Relaxed structures: phosphorene on PbI2

In the stack, the two sheets are strained by up to about 3% to share a cell.

The stack (I20P48Pb10), relaxed in r2SCAN+rVV10:
78
Lattice="7.9548 0 0 0.1321 22.6832 0 0 0 23.492" pbc="T T F"
I 1.345 2.264 6.997
I 5.335 4.533 6.998
I 1.372 6.801 6.998
I 5.361 9.07 6.998
I 1.397 11.34 6.998
I 5.388 13.608 6.998
I 1.425 15.876 6.998
I 5.415 18.145 6.998
I 1.452 20.413 6.998
I 5.442 22.679 6.998
Pb 0 0.003 8.881
Pb 3.99 2.272 8.882
Pb 0.026 4.54 8.884
Pb 4.017 6.808 8.885
Pb 0.053 9.074 8.887
Pb 4.043 11.34 8.886
Pb 0.079 13.608 8.884
Pb 4.068 15.876 8.882
Pb 0.105 18.144 8.883
Pb 4.096 20.415 8.88
I 2.643 0.007 10.763
I 6.637 2.27 10.772
I 2.669 4.534 10.767
I 6.666 6.808 10.773
I 2.697 9.077 10.776
I 6.688 11.343 10.777
I 2.72 13.617 10.768
I 6.717 15.888 10.772
I 2.747 18.149 10.766
I 6.742 20.416 10.765
P 5.384 1.457 14.408
P 3.205 1.714 14.405
P 0.095 3.35 14.405
P 5.867 3.606 14.401
P 2.759 5.239 14.426
P 0.578 5.495 14.404
P 5.416 7.128 14.415
P 3.238 7.384 14.411
P 0.126 9.021 14.4
P 5.899 9.274 14.402
P 2.791 10.913 14.409
P 0.611 11.167 14.405
P 5.45 12.802 14.409
P 3.272 13.057 14.424
P 0.159 14.691 14.401
P 5.931 14.946 14.414
P 2.824 16.581 14.405
P 0.643 16.837 14.403
P 5.483 18.473 14.403
P 3.305 18.731 14.417
P 0.193 20.361 14.407
P 5.964 20.62 14.414
P 2.857 22.248 14.421
P 0.676 22.507 14.403
P 0.076 0.517 16.488
P 5.852 0.77 16.493
P 2.739 2.407 16.49
P 0.561 2.66 16.49
P 5.402 4.296 16.491
P 3.223 4.55 16.505
P 0.11 6.188 16.489
P 5.885 6.439 16.497
P 2.772 8.079 16.492
P 0.593 8.331 16.487
P 5.436 9.967 16.489
P 3.257 10.22 16.491
P 0.144 11.858 16.491
P 5.921 12.109 16.49
P 2.806 13.749 16.504
P 0.627 14.001 16.488
P 5.469 15.638 16.497
P 3.29 15.892 16.491
P 0.177 17.528 16.49
P 5.954 17.781 16.487
P 2.84 19.419 16.501
P 0.66 19.672 16.491
P 5.501 21.309 16.499
P 3.321 21.564 16.504
